Relaxed crystal structures

Ag16Hg7Sn8VSe32 (P1), relaxed in r2SCAN+rVV10:
{"group": "P1", "cell": {"a": 13.175, "b": 13.263, "c": 13.219, "alpha": 115.84, "beta": 101.53, "gamma": 111.46}, "sites": [["Ag", "1a", 0.7884, 0.9107, 0.8785], ["Ag", "1a", 0.4583, 0.8405, 0.1363], ["Ag", "1a", 0.5327, 0.9209, 0.6264], ["Ag", "1a", 0.2242, 0.838, 0.8915], ["Ag", "1a", 0.3037, 0.9257, 0.4235], ["Ag", "1a", 0.9851, 0.8493, 0.6324], ["Ag", "1a", 0.0336, 0.9007, 0.1341], ["Ag", "1a", 0.7229, 0.8431, 0.3821], ["Ag", "1a", 0.2952, 0.3946, 0.8764], ["Ag", "1a", 0.9735, 0.3516, 0.1373], ["Ag", "1a", 0.0256, 0.412, 0.6249], ["Ag", "1a", 0.7106, 0.3331, 0.8807], ["Ag", "1a", 0.7878, 0.4146, 0.3834], ["Ag", "1a", 0.4779, 0.3587, 0.6281], ["Ag", "1a", 0.5266, 0.4078, 0.1181], ["Ag", "1a", 0.2177, 0.3368, 0.3802], ["V", "1a", 0.3102, 0.0544, 0.7137], ["Hg", "1a", 0.4168, 0.1542, 0.2278], ["Hg", "1a", 0.8135, 0.0605, 0.2182], ["Hg", "1a", 0.9225, 0.1672, 0.7384], ["Hg", "1a", 0.8124, 0.5653, 0.7291], ["Hg", "1a", 0.9258, 0.6693, 0.2298], ["Hg", "1a", 0.318, 0.5567, 0.2169], ["Hg", "1a", 0.4173, 0.6632, 0.7312], ["Sn", "1a", 0.1609, 0.1496, 0.9841], ["Sn", "1a", 0.5749, 0.0759, 0.9841], ["Sn", "1a", 0.6619, 0.157, 0.4875], ["Sn", "1a", 0.0783, 0.08, 0.4887], ["Sn", "1a", 0.6626, 0.6597, 0.9907], ["Sn", "1a", 0.0786, 0.574, 0.9873], ["Sn", "1a", 0.1628, 0.6561, 0.4909], ["Sn", "1a", 0.5819, 0.581, 0.4871], ["Se", "1a", 0.3231, 0.2272, 0.9122], ["Se", "1a", 0.4325, 0.8545, 0.9377], ["Se", "1a", 0.1827, 0.8439, 0.6879], ["Se", "1a", 0.5881, 0.2634, 0.1733], ["Se", "1a", 0.79, 0.1124, 0.046], ["Se", "1a", 0.4455, 0.0132, 0.3176], ["Se", "1a", 0.5247, 0.1051, 0.8025], ["Se", "1a", 0.1899, 0.0063, 0.055], ["Se", "1a", 0.8213, 0.2508, 0.4231], ["Se", "1a", 0.9306, 0.8561, 0.433], ["Se", "1a", 0.6611, 0.8365, 0.1759], ["Se", "1a", 0.0906, 0.268, 0.6754], ["Se", "1a", 0.2975, 0.1267, 0.5658], ["Se", "1a", 0.9507, 0.0099, 0.805], ["Se", "1a", 0.0421, 0.1042, 0.3059], ["Se", "1a", 0.6979, 0.0141, 0.5549], ["Se", "1a", 0.828, 0.7586, 0.9341], ["Se", "1a", 0.923, 0.3544, 0.9345], ["Se", "1a", 0.6658, 0.3343, 0.6772], ["Se", "1a", 0.1109, 0.768, 0.1868], ["Se", "1a", 0.2877, 0.596, 0.0373], ["Se", "1a", 0.952, 0.5197, 0.3143], ["Se", "1a", 0.0411, 0.6079, 0.811], ["Se", "1a", 0.6987, 0.5159, 0.0571], ["Se", "1a", 0.3255, 0.7425, 0.4256], ["Se", "1a", 0.4289, 0.357, 0.4265], ["Se", "1a", 0.1656, 0.3309, 0.1719], ["Se", "1a", 0.5881, 0.7665, 0.6719], ["Se", "1a", 0.7961, 0.6169, 0.556], ["Se", "1a", 0.4532, 0.5156, 0.8106], ["Se", "1a", 0.5473, 0.6086, 0.3058], ["Se", "1a", 0.1924, 0.5073, 0.5531]]}

Ag16Hg8CrSn7Se32 (Cm), relaxed in r2SCAN+rVV10:
{"group": "Cm", "cell": {"a": 20.451, "b": 16.733, "c": 14.1, "beta": 133.56}, "sites": [["Ag", "4b", 0, 0.1172, 0], ["Ag", "4b", 0.0009, 0.1224, 0.5028], ["Ag", "4b", 0.3141, 0.1236, 0.5651], ["Ag", "4b", 0.3193, 0.1291, 0.0738], ["Ag", "4b", 0.3228, 0.3729, 0.5747], ["Ag", "4b", 0.3233, 0.3736, 0.0772], ["Ag", "4b", 0.4902, 0.1218, 0.4916], ["Ag", "4b", 0.4984, 0.1226, 0.0009], ["Hg", "2a", 0.0872, 0, 0.8362], ["Hg", "2a", 0.0938, 0, 0.3291], ["Hg", "2a", 0.5827, 0, 0.8183], ["Hg", "2a", 0.5836, 0, 0.3248], ["Hg", "4b", 0.2341, 0.2478, 0.2225], ["Hg", "4b", 0.2338, 0.2492, 0.7229], ["Cr", "2a", 0.2488, 0, 0.2389], ["Sn", "2a", 0.2425, 0, 0.7363], ["Sn", "2a", 0.7426, 0, 0.2355], ["Sn", "2a", 0.7428, 0, 0.7358], ["Sn", "4b", 0.0753, 0.2498, 0.3177], ["Sn", "4b", 0.075, 0.2502, 0.8175], ["Se", "2a", 0.0838, 0, 0.5102], ["Se", "2a", 0.0994, 0, 0.0367], ["Se", "2a", 0.2516, 0, 0.9255], ["Se", "2a", 0.2536, 0, 0.41], ["Se", "2a", 0.5818, 0, 0.5137], ["Se", "2a", 0.5828, 0, 0.0114], ["Se", "2a", 0.7491, 0, 0.4232], ["Se", "2a", 0.7498, 0, 0.9239], ["Se", "4b", 0.0673, 0.2485, 0.991], ["Se", "4b", 0.0675, 0.2523, 0.4913], ["Se", "4b", 0.2361, 0.2505, 0.4163], ["Se", "4b", 0.236, 0.2517, 0.9165], ["Se", "4b", 0.3236, 0.1155, 0.261], ["Se", "4b", 0.3305, 0.1217, 0.7645], ["Se", "4b", 0.3313, 0.3769, 0.269], ["Se", "4b", 0.3318, 0.378, 0.7678], ["Se", "4b", 0.485, 0.1284, 0.671], ["Se", "4b", 0.4866, 0.1279, 0.1728], ["Se", "4b", 0.49, 0.3737, 0.1748], ["Se", "4b", 0.4905, 0.3742, 0.6763]]}

Ag16Hg7FeSn8Se32 (Cm), relaxed in r2SCAN+rVV10:
{"group": "Cm", "cell": {"a": 20.488, "b": 16.711, "c": 14.104, "beta": 133.48}, "sites": [["Ag", "4b", 0, 0.1163, 0], ["Ag", "4b", 0.0002, 0.3757, 0.4953], ["Ag", "4b", 0.0009, 0.3789, 0.9963], ["Ag", "4b", 0.318, 0.1242, 0.5678], ["Ag", "4b", 0.318, 0.1274, 0.0603], ["Ag", "4b", 0.3243, 0.3746, 0.5687], ["Ag", "4b", 0.3265, 0.3737, 0.0751], ["Ag", "4b", 0.498, 0.3822, 0.4889], ["Hg", "2a", 0.0878, 0, 0.851], ["Hg", "2a", 0.5815, 0, 0.3468], ["Hg", "2a", 0.5857, 0, 0.8433], ["Hg", "4b", 0.2329, 0.2502, 0.7422], ["Hg", "4b", 0.2338, 0.2482, 0.2424], ["Fe", "2a", 0.082, 0, 0.34], ["Sn", "2a", 0.2414, 0, 0.7443], ["Sn", "2a", 0.2456, 0, 0.2563], ["Sn", "2a", 0.7435, 0, 0.25], ["Sn", "2a", 0.7443, 0, 0.7506], ["Sn", "4b", 0.0756, 0.2502, 0.8313], ["Sn", "4b", 0.0781, 0.2482, 0.3325], ["Se", "2a", 0.0841, 0, 0.6569], ["Se", "2a", 0.0877, 0, 0.1716], ["Se", "2a", 0.2328, 0, 0.5535], ["Se", "2a", 0.2528, 0, 0.0818], ["Se", "2a", 0.5834, 0, 0.65], ["Se", "2a", 0.5846, 0, 0.1565], ["Se", "2a", 0.7492, 0, 0.5743], ["Se", "2a", 0.7501, 0, 0.0755], ["Se", "4b", 0.0673, 0.2466, 0.6417], ["Se", "4b", 0.0682, 0.2489, 0.1416], ["Se", "4b", 0.2363, 0.2512, 0.0534], ["Se", "4b", 0.2377, 0.2519, 0.5554], ["Se", "4b", 0.3315, 0.1217, 0.8906], ["Se", "4b", 0.3313, 0.3773, 0.8949], ["Se", "4b", 0.332, 0.377, 0.3926], ["Se", "4b", 0.3334, 0.1231, 0.3986], ["Se", "4b", 0.4861, 0.1312, 0.2977], ["Se", "4b", 0.4872, 0.127, 0.7991], ["Se", "4b", 0.4895, 0.3725, 0.8057], ["Se", "4b", 0.4969, 0.3811, 0.3036]]}

Ag2HgSnSe4 (Pmn21), relaxed in HSEsol:
{"group": "Pmn2_1", "cell": {"a": 8.368, "b": 7.421, "c": 7.004}, "sites": [["Ag", "4b", 0.2461, 0.173, 0], ["Hg", "2a", 0, 0.3509, 0.4821], ["Sn", "2a", 0, 0.6662, 0.9862], ["Se", "2a", 0, 0.3471, 0.8628], ["Se", "2a", 0, 0.6793, 0.3481], ["Se", "4b", 0.2555, 0.1622, 0.3714]]}

Ag16Hg8Sn7MoSe32 (Cm), relaxed in r2SCAN+rVV10:
{"group": "Cm", "cell": {"a": 20.479, "b": 16.769, "c": 14.124, "beta": 133.56}, "sites": [["Ag", "4b", 0, 0.1174, 0], ["Ag", "4b", 0.0017, 0.1231, 0.5025], ["Ag", "4b", 0.0016, 0.3767, 0.0022], ["Ag", "4b", 0.3176, 0.1239, 0.569], ["Ag", "4b", 0.3221, 0.1285, 0.0736], ["Ag", "4b", 0.322, 0.3722, 0.5726], ["Ag", "4b", 0.3232, 0.3726, 0.0745], ["Ag", "4b", 0.4949, 0.1219, 0.496], ["Hg", "2a", 0.0848, 0, 0.8271], ["Hg", "2a", 0.091, 0, 0.3288], ["Hg", "2a", 0.5854, 0, 0.8205], ["Hg", "2a", 0.5861, 0, 0.3253], ["Hg", "4b", 0.2346, 0.2508, 0.2224], ["Hg", "4b", 0.2356, 0.2492, 0.7229], ["Sn", "2a", 0.245, 0, 0.7382], ["Sn", "2a", 0.7444, 0, 0.2355], ["Sn", "2a", 0.7443, 0, 0.7357], ["Sn", "4b", 0.0765, 0.2504, 0.8176], ["Sn", "4b", 0.0769, 0.2498, 0.318], ["Mo", "2a", 0.2505, 0, 0.2386], ["Se", "2a", 0.0855, 0, 0.5136], ["Se", "2a", 0.0968, 0, 0.0294], ["Se", "2a", 0.2515, 0, 0.9249], ["Se", "2a", 0.2527, 0, 0.4122], ["Se", "2a", 0.5837, 0, 0.5135], ["Se", "2a", 0.5846, 0, 0.0121], ["Se", "2a", 0.7516, 0, 0.4236], ["Se", "2a", 0.7519, 0, 0.9242], ["Se", "4b", 0.0687, 0.2475, 0.9907], ["Se", "4b", 0.0696, 0.2518, 0.4917], ["Se", "4b", 0.237, 0.2507, 0.9157], ["Se", "4b", 0.2375, 0.2492, 0.4166], ["Se", "4b", 0.3281, 0.1193, 0.2632], ["Se", "4b", 0.3328, 0.1217, 0.767], ["Se", "4b", 0.3329, 0.3775, 0.2679], ["Se", "4b", 0.3327, 0.3781, 0.7671], ["Se", "4b", 0.4872, 0.1278, 0.6722], ["Se", "4b", 0.4893, 0.1277, 0.1735], ["Se", "4b", 0.4898, 0.3726, 0.6741], ["Se", "4b", 0.4907, 0.3731, 0.1747]]}

Ag16Hg7Sn8WSe32 (P1), relaxed in r2SCAN+rVV10:
{"group": "P1", "cell": {"a": 13.346, "b": 13.124, "c": 13.251, "alpha": 114.88, "beta": 102.05, "gamma": 112.2}, "sites": [["Ag", "1a", 0.7884, 0.9107, 0.8785], ["Ag", "1a", 0.4589, 0.8204, 0.1092], ["Ag", "1a", 0.5347, 0.8833, 0.5994], ["Ag", "1a", 0.2208, 0.8395, 0.8772], ["Ag", "1a", 0.2876, 0.8843, 0.3406], ["Ag", "1a", 0.971, 0.8381, 0.6195], ["Ag", "1a", 0.0314, 0.9184, 0.0982], ["Ag", "1a", 0.6963, 0.7988, 0.3499], ["Ag", "1a", 0.2625, 0.3636, 0.8839], ["Ag", "1a", 0.9577, 0.3465, 0.1147], ["Ag", "1a", 0.0284, 0.3967, 0.6216], ["Ag", "1a", 0.7239, 0.3302, 0.8699], ["Ag", "1a", 0.7811, 0.3932, 0.3626], ["Ag", "1a", 0.4676, 0.3387, 0.6325], ["Ag", "1a", 0.5542, 0.4161, 0.1275], ["Ag", "1a", 0.2293, 0.3359, 0.3832], ["W", "1a", 0.3472, 0.0496, 0.7142], ["Hg", "1a", 0.3898, 0.1446, 0.2018], ["Hg", "1a", 0.8274, 0.0512, 0.2241], ["Hg", "1a", 0.906, 0.1225, 0.6976], ["Hg", "1a", 0.8171, 0.55, 0.7181], ["Hg", "1a", 0.9318, 0.6739, 0.2299], ["Hg", "1a", 0.2748, 0.524, 0.2152], ["Hg", "1a", 0.4133, 0.6336, 0.7145], ["Sn", "1a", 0.1641, 0.1888, 0.9676], ["Sn", "1a", 0.5744, 0.0558, 0.9774], ["Sn", "1a", 0.6554, 0.1433, 0.4678], ["Sn", "1a", 0.0902, 0.0604, 0.4813], ["Sn", "1a", 0.6547, 0.6373, 0.9713], ["Sn", "1a", 0.0778, 0.5622, 0.9747], ["Sn", "1a", 0.1585, 0.6426, 0.4736], ["Sn", "1a", 0.577, 0.5572, 0.4744], ["Se", "1a", 0.3771, 0.2299, 0.8819], ["Se", "1a", 0.4131, 0.8273, 0.9089], ["Se", "1a", 0.1837, 0.8483, 0.6675], ["Se", "1a", 0.5799, 0.242, 0.1577], ["Se", "1a", 0.7888, 0.1028, 0.0481], ["Se", "1a", 0.4492, 0.0031, 0.2837], ["Se", "1a", 0.5446, 0.0801, 0.7833], ["Se", "1a", 0.1823, 0.0141, 0.017], ["Se", "1a", 0.8262, 0.2417, 0.4176], ["Se", "1a", 0.9142, 0.8375, 0.4179], ["Se", "1a", 0.6575, 0.816, 0.1559], ["Se", "1a", 0.0911, 0.247, 0.6638], ["Se", "1a", 0.3139, 0.0796, 0.5502], ["Se", "1a", 0.9434, -0.0048, 0.7957], ["Se", "1a", 0.0484, 0.0949, 0.3019], ["Se", "1a", 0.6847, -0.0124, 0.5226], ["Se", "1a", 0.8153, 0.7369, 0.9105], ["Se", "1a", 0.9233, 0.3321, 0.9063], ["Se", "1a", 0.6577, 0.3148, 0.6582], ["Se", "1a", 0.0843, 0.7586, 0.1472], ["Se", "1a", 0.2852, 0.586, 0.0463], ["Se", "1a", 0.947, 0.5114, 0.3012], ["Se", "1a", 0.0449, 0.5993, 0.7984], ["Se", "1a", 0.7046, 0.5006, 0.0416], ["Se", "1a", 0.3211, 0.7398, 0.4139], ["Se", "1a", 0.4256, 0.3331, 0.4242], ["Se", "1a", 0.1282, 0.2968, 0.1659], ["Se", "1a", 0.5878, 0.7416, 0.6627], ["Se", "1a", 0.7898, 0.5937, 0.5378], ["Se", "1a", 0.4356, 0.4899, 0.8053], ["Se", "1a", 0.5168, 0.5739, 0.2884], ["Se", "1a", 0.1865, 0.4964, 0.5423]]}

Ag16Hg7TiSn8Se32 (Cm), relaxed in r2SCAN+rVV10:
{"group": "Cm", "cell": {"a": 20.264, "b": 16.679, "c": 14.18, "beta": 133.11}, "sites": [["Ag", "4b", 0, 0.111, 0], ["Ag", "4b", 0.0046, 0.3715, 0.0003], ["Ag", "4b", 0.3091, 0.1372, 0.5707], ["Ag", "4b", 0.3179, 0.1246, 0.0709], ["Ag", "4b", 0.3278, 0.3784, 0.5785], ["Ag", "4b", 0.3303, 0.3748, 0.0674], ["Ag", "4b", 0.4891, 0.1158, 0.4995], ["Ag", "4b", 0.4936, 0.373, 0.4773], ["Hg", "2a", 0.1216, 0, 0.3652], ["Hg", "2a", 0.5793, 0, 0.8124], ["Hg", "2a", 0.5821, 0, 0.3187], ["Hg", "4b", 0.2253, 0.2497, 0.7084], ["Hg", "4b", 0.2453, 0.2424, 0.2275], ["Ti", "2a", 0.0614, 0, 0.7745], ["Sn", "2a", 0.2151, 0, 0.2179], ["Sn", "2a", 0.2413, 0, 0.7369], ["Sn", "2a", 0.7414, 0, 0.2272], ["Sn", "2a", 0.7431, 0, 0.7289], ["Sn", "4b", 0.0758, 0.2508, 0.311], ["Sn", "4b", 0.0828, 0.2506, 0.826], ["Se", "2a", 0.0507, 0, 0.9239], ["Se", "2a", 0.0836, 0, 0.5119], ["Se", "2a", 0.2257, 0, 0.905], ["Se", "2a", 0.2845, 0, 0.4615], ["Se", "2a", 0.5811, 0, 0.0067], ["Se", "2a", 0.5826, 0, 0.5096], ["Se", "2a", 0.7469, 0, 0.9131], ["Se", "2a", 0.7492, 0, 0.4152], ["Se", "4b", 0.0029, 0.1187, 0.1854], ["Se", "4b", 0.0634, 0.259, 0.4794], ["Se", "4b", 0.0732, 0.2412, 0.9956], ["Se", "4b", 0.2381, 0.2572, 0.4128], ["Se", "4b", 0.2416, 0.2491, 0.9154], ["Se", "4b", 0.3275, 0.3776, 0.2506], ["Se", "4b", 0.3291, 0.1115, 0.2629], ["Se", "4b", 0.3312, 0.1231, 0.7737], ["Se", "4b", 0.3317, 0.3758, 0.7645], ["Se", "4b", 0.4845, 0.1324, 0.6763], ["Se", "4b", 0.4858, 0.1275, 0.1648], ["Se", "4b", 0.493, 0.3697, 0.6626]]}

Ag16Hg8MnSn7Se32 (Cm), relaxed in r2SCAN+rVV10:
{"group": "Cm", "cell": {"a": 20.466, "b": 16.736, "c": 14.122, "beta": 133.62}, "sites": [["Ag", "4b", 0, 0.1187, 0], ["Ag", "4b", 0.0015, 0.3776, 0.9989], ["Ag", "4b", 0.0021, 0.1226, 0.5001], ["Ag", "4b", 0.3171, 0.1248, 0.0624], ["Ag", "4b", 0.3223, 0.1283, 0.5704], ["Ag", "4b", 0.3249, 0.3717, 0.0743], ["Ag", "4b", 0.3256, 0.3741, 0.57], ["Ag", "4b", 0.4909, 0.1234, 0.4888], ["Hg", "2a", 0.0868, 0, 0.3317], ["Hg", "2a", 0.0968, 0, 0.8602], ["Hg", "2a", 0.5841, 0, 0.3492], ["Hg", "2a", 0.5857, 0, 0.8404], ["Hg", "4b", 0.2352, 0.2496, 0.7437], ["Hg", "4b", 0.2397, 0.2444, 0.2526], ["Mn", "2a", 0.2502, 0, 0.2555], ["Sn", "2a", 0.2436, 0, 0.7484], ["Sn", "2a", 0.7438, 0, 0.2494], ["Sn", "2a", 0.7449, 0, 0.7513], ["Sn", "4b", 0.0773, 0.2494, 0.8346], ["Sn", "4b", 0.0769, 0.2498, 0.3329], ["Se", "2a", 0.0848, 0, 0.6568], ["Se", "2a", 0.0964, 0, 0.1569], ["Se", "2a", 0.2504, 0, 0.5749], ["Se", "2a", 0.2574, 0, 0.0916], ["Se", "2a", 0.5826, 0, 0.6476], ["Se", "2a", 0.5846, 0, 0.1565], ["Se", "2a", 0.7507, 0, 0.0751], ["Se", "2a", 0.7518, 0, 0.5773], ["Se", "4b", 0.0695, 0.252, 0.6455], ["Se", "4b", 0.0707, 0.2488, 0.1455], ["Se", "4b", 0.2379, 0.2494, 0.0577], ["Se", "4b", 0.238, 0.2523, 0.5561], ["Se", "4b", 0.3278, 0.1164, 0.3941], ["Se", "4b", 0.3324, 0.1221, 0.8948], ["Se", "4b", 0.3323, 0.3772, 0.3932], ["Se", "4b", 0.3324, 0.3777, 0.8973], ["Se", "4b", 0.4868, 0.1288, 0.3001], ["Se", "4b", 0.4899, 0.1276, 0.804], ["Se", "4b", 0.4917, 0.374, 0.8065], ["Se", "4b", 0.4926, 0.374, 0.3068]]}
